Relaxed structures: ZrNi6Al

In ZrNi6Al, every Ni atom was replaced by Cu, Pt or Au. Each began in the structure of ZrNi6Al, and the atoms and the lattice relaxed within its symmetry.

ZrNi6Al (P4/mmm), relaxed in rMS-RPBEl (VASP):
{"group": "P4/mmm", "cell": {"a": 3.675, "c": 7.084}, "sites": [["Al", "1b", 0, 0, 0.5], ["Ni", "1c", 0.5, 0.5, 0], ["Ni", "1d", 0.5, 0.5, 0.5], ["Ni", "4i", 0, 0.5, 0.265], ["Zr", "1a", 0, 0, 0]]}

ZrCu6Al (P4/mmm), relaxed in rMS-RPBEl (VASP):
{"group": "P4/mmm", "cell": {"a": 3.957, "c": 6.863}, "sites": [["Al", "1b", 0, 0, 0.5], ["Cu", "1c", 0.5, 0.5, 0], ["Cu", "1d", 0.5, 0.5, 0.5], ["Cu", "4i", 0, 0.5, 0.2668], ["Zr", "1a", 0, 0, 0]]}

ZrPt6Al (P4/mmm), relaxed in rMS-RPBEl (VASP):
{"group": "P4/mmm", "cell": {"a": 3.951, "c": 7.837}, "sites": [["Al", "1b", 0, 0, 0.5], ["Pt", "1c", 0.5, 0.5, 0], ["Pt", "1d", 0.5, 0.5, 0.5], ["Pt", "4i", 0, 0.5, 0.2564], ["Zr", "1a", 0, 0, 0]]}

ZrAu6Al (P4/mmm), unstable to distortion according to a learned potential, relaxed in rMS-RPBEl (VASP):
{"group": "P4/mmm", "cell": {"a": 4.24, "c": 7.778}, "sites": [["Al", "1b", 0, 0, 0.5], ["Au", "1c", 0.5, 0.5, 0], ["Au", "1d", 0.5, 0.5, 0.5], ["Au", "4i", 0, 0.5, 0.2567], ["Zr", "1a", 0, 0, 0]]}

ZrCu6Al (P4/mmm), held on the lattice of ZrNi6Al, relaxed in r2SCAN (our DFT code):
{"group": "P4/mmm", "cell": {"a": 3.665, "c": 7.067}, "sites": [["Al", "1b", 0, 0, 0.5], ["Cu", "1c", 0.5, 0.5, 0], ["Cu", "1d", 0.5, 0.5, 0.5], ["Cu", "4i", 0, 0.5, 0.2662], ["Zr", "1a", 0, 0, 0]]}

ZrCu6Al (P4/mmm), held on the lattice of ZrNi6Al, relaxed in PBEsol (our DFT code):
{"group": "P4/mmm", "cell": {"a": 3.644, "c": 7.074}, "sites": [["Al", "1b", 0, 0, 0.5], ["Cu", "1c", 0.5, 0.5, 0], ["Cu", "1d", 0.5, 0.5, 0.5], ["Cu", "4i", 0, 0.5, 0.2649], ["Zr", "1a", 0, 0, 0]]}

ZrCu6Al (P4/mmm), held on the lattice of ZrNi6Al, relaxed in rMS-RPBEl (VASP):
{"group": "P4/mmm", "cell": {"a": 3.675, "c": 7.084}, "sites": [["Al", "1b", 0, 0, 0.5], ["Cu", "1c", 0.5, 0.5, 0], ["Cu", "1d", 0.5, 0.5, 0.5], ["Cu", "4i", 0, 0.5, 0.2667], ["Zr", "1a", 0, 0, 0]]}
